Relaxed surfaces of V3C2Ga2 (P63/mmc)

Miller indices refer to the conventional cell with roughly a = 2.9 Å, c = 22.7 Å. A slab's termination, or an adsorbate's site, needn't be the most stable one. Unless it was free, the lattice is the bulk crystal's, which may come from another functional.

A (0001) slab with CO added as an adsorbate (13 C, 12 Ga, 1 O and 18 V atoms), relaxed in r2SCAN with the first 33 atoms held:
44
Lattice="0 5.0807 0 -4.4 2.5404 0 0 0 34.4894" pbc="T T F"
Ga 0 0 5.983
Ga -1.467 2.54 5.983
Ga -2.933 5.081 5.983
V -2.933 1.694 8.113
V 0 1.694 8.113
V -1.467 4.234 8.113
C -1.467 0.847 9.163
C -2.933 3.387 9.163
C 0 3.387 9.163
V 0 0 10.394
V -1.467 2.54 10.394
V -2.933 5.081 10.394
C -2.933 1.694 11.634
C 0 1.694 11.634
C -1.467 4.234 11.634
V -1.467 0.847 12.668
V -2.933 3.387 12.668
V 0 3.387 12.668
Ga 0 0 14.763
Ga -1.467 2.54 14.763
Ga -2.933 5.081 14.763
Ga 0 0 17.227
Ga -1.467 2.54 17.227
Ga -2.933 5.081 17.227
V -1.467 0.847 19.321
V -2.933 3.387 19.321
V 0 3.387 19.321
C -2.933 1.694 20.355
C 0 1.694 20.355
C -1.467 4.234 20.355
V 0 0 21.595
V -1.467 2.54 21.595
V -2.933 5.081 21.595
C -2.933 3.398 22.812
C -4.397 5.923 22.832
C -1.469 5.923 22.832
V -2.933 1.707 23.849
V -4.394 4.221 23.87
V -1.473 4.221 23.87
Ga -2.933 5.173 25.864
Ga -1.43 2.544 26.04
Ga -0.037 5.084 26.04
C -2.933 2.71 27.587
O -2.933 2.723 28.754

A (0001) slab with CO added as an adsorbate (13 C, 12 Ga, 1 O and 18 V atoms), relaxed in r2SCAN with the first 33 atoms held:
44
Lattice="0 5.0807 0 -4.4 2.5404 0 0 0 34.4894" pbc="T T F"
Ga 0 0 5.983
Ga -1.467 2.54 5.983
Ga -2.933 5.081 5.983
V -2.933 1.694 8.113
V 0 1.694 8.113
V -1.467 4.234 8.113
C -1.467 0.847 9.163
C -2.933 3.387 9.163
C 0 3.387 9.163
V 0 0 10.394
V -1.467 2.54 10.394
V -2.933 5.081 10.394
C -2.933 1.694 11.634
C 0 1.694 11.634
C -1.467 4.234 11.634
V -1.467 0.847 12.668
V -2.933 3.387 12.668
V 0 3.387 12.668
Ga 0 0 14.763
Ga -1.467 2.54 14.763
Ga -2.933 5.081 14.763
Ga 0 0 17.227
Ga -1.467 2.54 17.227
Ga -2.933 5.081 17.227
V -1.467 0.847 19.321
V -2.933 3.387 19.321
V 0 3.387 19.321
C -2.933 1.694 20.355
C 0 1.694 20.355
C -1.467 4.234 20.355
V 0 0 21.595
V -1.467 2.54 21.595
V -2.933 5.081 21.595
C -1.464 0.848 22.819
C -2.931 3.389 22.819
C -0.005 3.384 22.815
V -2.932 1.694 23.837
V -4.395 4.232 23.888
V -1.466 4.24 23.888
Ga -0.048 0.035 25.916
Ga -1.325 2.623 25.867
Ga -2.928 5.022 25.916
C -3.078 6.692 26.976
O -2.071 2.192 27.58

A (0001) slab with CO added as an adsorbate (13 C, 12 Ga, 1 O and 18 V atoms), relaxed in r2SCAN with the first 33 atoms held:
44
Lattice="0 5.0807 0 -4.4 2.5404 0 0 0 34.4894" pbc="T T F"
Ga 0 0 5.983
Ga -1.467 2.54 5.983
Ga -2.933 5.081 5.983
V -2.933 1.694 8.113
V 0 1.694 8.113
V -1.467 4.234 8.113
C -1.467 0.847 9.163
C -2.933 3.387 9.163
C 0 3.387 9.163
V 0 0 10.394
V -1.467 2.54 10.394
V -2.933 5.081 10.394
C -2.933 1.694 11.634
C 0 1.694 11.634
C -1.467 4.234 11.634
V -1.467 0.847 12.668
V -2.933 3.387 12.668
V 0 3.387 12.668
Ga 0 0 14.763
Ga -1.467 2.54 14.763
Ga -2.933 5.081 14.763
Ga 0 0 17.227
Ga -1.467 2.54 17.227
Ga -2.933 5.081 17.227
V -1.467 0.847 19.321
V -2.933 3.387 19.321
V 0 3.387 19.321
C -2.933 1.694 20.355
C 0 1.694 20.355
C -1.467 4.234 20.355
V 0 0 21.595
V -1.467 2.54 21.595
V -2.933 5.081 21.595
C -1.467 0.847 22.812
C -2.933 3.387 22.841
C 0 3.387 22.841
V -2.918 1.685 23.866
V -0.016 1.685 23.866
V -1.467 4.252 23.866
Ga -4.35 2.512 26.019
Ga -1.467 2.598 26.019
Ga -2.983 5.052 26.019
C -1.467 0.847 27.566
O -1.467 0.847 28.731

A (0001) slab with CO added as an adsorbate (13 C, 12 Ga, 1 O and 18 V atoms), relaxed in r2SCAN with the first 33 atoms held:
44
Lattice="0 5.0807 0 -4.4 2.5404 0 0 0 34.4894" pbc="T T F"
Ga 0 0 5.983
Ga -1.467 2.54 5.983
Ga -2.933 5.081 5.983
V -2.933 1.694 8.113
V 0 1.694 8.113
V -1.467 4.234 8.113
C -1.467 0.847 9.163
C -2.933 3.387 9.163
C 0 3.387 9.163
V 0 0 10.394
V -1.467 2.54 10.394
V -2.933 5.081 10.394
C -2.933 1.694 11.634
C 0 1.694 11.634
C -1.467 4.234 11.634
V -1.467 0.847 12.668
V -2.933 3.387 12.668
V 0 3.387 12.668
Ga 0 0 14.763
Ga -1.467 2.54 14.763
Ga -2.933 5.081 14.763
Ga 0 0 17.227
Ga -1.467 2.54 17.227
Ga -2.933 5.081 17.227
V -1.467 0.847 19.321
V -2.933 3.387 19.321
V 0 3.387 19.321
C -2.933 1.694 20.355
C 0 1.694 20.355
C -1.467 4.234 20.355
V 0 0 21.595
V -1.467 2.54 21.595
V -2.933 5.081 21.595
C -1.466 0.846 22.826
C -2.935 3.386 22.826
C 0 3.389 22.826
V -2.926 1.689 23.872
V 0 1.703 23.871
V -1.475 4.229 23.872
Ga 0 0.003 25.87
Ga -1.46 2.54 26.02
Ga -2.933 5.087 26.02
C -0.004 5.056 27.891
O -0.006 5.048 29.028

A (0001) slab (12 C, 12 Ga and 18 V atoms), relaxed in HSE06+D4 with the first 33 atoms held:
42
Lattice="0 5.0807 0 -4.4 2.5404 0 0 0 34.4894" pbc="T T F"
Ga 0 0 5.983
Ga -1.467 2.54 5.983
Ga -2.933 5.081 5.983
V -2.933 1.694 8.113
V 0 1.694 8.113
V -1.467 4.234 8.113
C -1.467 0.847 9.163
C -2.933 3.387 9.163
C 0 3.387 9.163
V 0 0 10.394
V -1.467 2.54 10.394
V -2.933 5.081 10.394
C -2.933 1.694 11.634
C 0 1.694 11.634
C -1.467 4.234 11.634
V -1.467 0.847 12.668
V -2.933 3.387 12.668
V 0 3.387 12.668
Ga 0 0 14.763
Ga -1.467 2.54 14.763
Ga -2.933 5.081 14.763
Ga 0 0 17.227
Ga -1.467 2.54 17.227
Ga -2.933 5.081 17.227
V -1.467 0.847 19.321
V -2.933 3.387 19.321
V 0 3.387 19.321
C -2.933 1.694 20.355
C 0 1.694 20.355
C -1.467 4.234 20.355
V 0 0 21.595
V -1.467 2.54 21.595
V -2.933 5.081 21.595
C -1.467 0.847 22.8
C -2.933 3.387 22.8
C 0 3.387 22.8
V -2.933 1.694 23.813
V 0 1.694 23.813
V -1.467 4.234 23.813
Ga 0 0 25.923
Ga -1.467 2.54 25.923
Ga -2.933 5.081 25.923

A (0001) slab with CO added as an adsorbate (13 C, 12 Ga, 1 O and 18 V atoms), relaxed in HSE06+D4 with the first 33 atoms held:
44
Lattice="0 5.0807 0 -4.4 2.5404 0 0 0 34.4894" pbc="T T F"
Ga 0 0 5.983
Ga -1.467 2.54 5.983
Ga -2.933 5.081 5.983
V -2.933 1.694 8.113
V 0 1.694 8.113
V -1.467 4.234 8.113
C -1.467 0.847 9.163
C -2.933 3.387 9.163
C 0 3.387 9.163
V 0 0 10.394
V -1.467 2.54 10.394
V -2.933 5.081 10.394
C -2.933 1.694 11.634
C 0 1.694 11.634
C -1.467 4.234 11.634
V -1.467 0.847 12.668
V -2.933 3.387 12.668
V 0 3.387 12.668
Ga 0 0 14.763
Ga -1.467 2.54 14.763
Ga -2.933 5.081 14.763
Ga 0 0 17.227
Ga -1.467 2.54 17.227
Ga -2.933 5.081 17.227
V -1.467 0.847 19.321
V -2.933 3.387 19.321
V 0 3.387 19.321
C -2.933 1.694 20.355
C 0 1.694 20.355
C -1.467 4.234 20.355
V 0 0 21.595
V -1.467 2.54 21.595
V -2.933 5.081 21.595
C -2.933 3.401 22.779
C -4.397 5.922 22.802
C -1.47 5.922 22.802
V -2.933 1.709 23.789
V -4.397 4.221 23.812
V -1.47 4.221 23.812
Ga -2.933 5.159 25.742
Ga -1.44 2.545 25.942
Ga -0.027 5.086 25.942
C -2.933 2.681 27.498
O -2.933 2.692 28.661

A (0001) slab with CO added as an adsorbate (13 C, 12 Ga, 1 O and 18 V atoms), relaxed in HSE06+D4 with the first 33 atoms held:
44
Lattice="0 5.0807 0 -4.4 2.5404 0 0 0 34.4894" pbc="T T F"
Ga 0 0 5.983
Ga -1.467 2.54 5.983
Ga -2.933 5.081 5.983
V -2.933 1.694 8.113
V 0 1.694 8.113
V -1.467 4.234 8.113
C -1.467 0.847 9.163
C -2.933 3.387 9.163
C 0 3.387 9.163
V 0 0 10.394
V -1.467 2.54 10.394
V -2.933 5.081 10.394
C -2.933 1.694 11.634
C 0 1.694 11.634
C -1.467 4.234 11.634
V -1.467 0.847 12.668
V -2.933 3.387 12.668
V 0 3.387 12.668
Ga 0 0 14.763
Ga -1.467 2.54 14.763
Ga -2.933 5.081 14.763
Ga 0 0 17.227
Ga -1.467 2.54 17.227
Ga -2.933 5.081 17.227
V -1.467 0.847 19.321
V -2.933 3.387 19.321
V 0 3.387 19.321
C -2.933 1.694 20.355
C 0 1.694 20.355
C -1.467 4.234 20.355
V 0 0 21.595
V -1.467 2.54 21.595
V -2.933 5.081 21.595
C -1.465 0.847 22.791
C -2.932 3.389 22.791
C -0.005 3.384 22.786
V -2.93 1.695 23.781
V -4.397 4.233 23.83
V -1.466 4.238 23.83
Ga -0.049 0.031 25.824
Ga -1.334 2.617 25.786
Ga -2.932 5.024 25.825
C -3.091 6.685 26.884
O -2.085 2.186 27.487
